Computed properties of Sc2Zn3Al (Cm)

Sc2Zn3Al was modelled from Y2Zn3Al (Cm; itself a constructed crystal) by replacing Y by Sc.

The DFT code relaxed the cell in r2SCAN, with the DFT code's soft PAW datasets, plane waves to 500 eV, Gaussian smearing of 0.1 eV. A copy was also relaxed with the hybrid HSE06.

Computing times, on virtual CPUs of a shared AMD EPYC server
Method | k-points | One run
r2SCAN | 10×10×7 | 1.7 min on 1 CPU
r2SCAN+SOC | 10×10×7 | 3 min on 2 CPUs
HSE06 | 8×8×6 | 1.7 min on 4 CPUs
HISS | 8×8×6 | 1.7 min on 4 CPUs
One run is the wall time to compute the 6-atom cell from scratch, at fixed geometry with those k-points, plus any analysis of its bands, orbitals and charges, which differs between methods.

The plasma energy is the unscreened one, from the bands' slopes on the Fermi surface, which was sampled on a fine grid of its own, and not on the k-mesh. It is not the plasmon's energy, which is shifted by transitions between bands. Among metals that have been measured, Drude fits to optical data mostly come within 10% of such values for simple and noble metals. They are up to about 40% lower for transition metals and their compounds, and lower still for strongly correlated ones. The mean over directions is a root mean square. The resistivity is only the part that phonons cause in a perfect, ordered crystal, by the Boltzmann equation with harmonic phonons and no thermal expansion. In tests, half of 74 compounds measured 1.1 to 2 times r2SCAN's value, or 1.2 to 2.1 times PBEsol's, in part from their defects. A quarter measured more, carbides often several times as much, and a few about a third less than was computed. The mean over directions is the inverse of the mean conductivity, and is near a polycrystal's value. HSE06 tends to make a metal's bands too wide and its moments too large, so a GGA is often nearer to measurement.

Property | r2SCAN | HSE06
Formation energy (eV/atom) | −0.448 | −0.421
Volume per atom (Å³) | 17.47 | 17.90
Resistivity from phonons at 300 K (mean over directions), in μΩ cm | 33.2 | n/a
Drude plasma energy (mean over directions), in eV | 4.06 | n/a

It has no band gap in r2SCAN, and the states at the Fermi level are mainly Sc d. It has none in HSE06 or HISS either.

At 0 K, r2SCAN finds no imaginary vibration in a supercell of 192 atoms.

data_Sc2Zn3Al
_symmetry_space_group_name_H-M 'Cm'
_symmetry_Int_Tables_number 8
_cell_length_a 9.871
_cell_length_b 4.319
_cell_length_c 6.504
_cell_angle_alpha 90
_cell_angle_beta 130.88
_cell_angle_gamma 90
loop_
_atom_site_label
_atom_site_fract_x
_atom_site_fract_y
_atom_site_fract_z
Al1 0.6351 0 0.8566
Zn1 0.6375 0 0.4183
Zn2 0.3068 0 0.0329
Zn3 0.3017 0 0.5785
Sc1 0.9877 0 0.9895
Sc2 0.9529 0 0.4509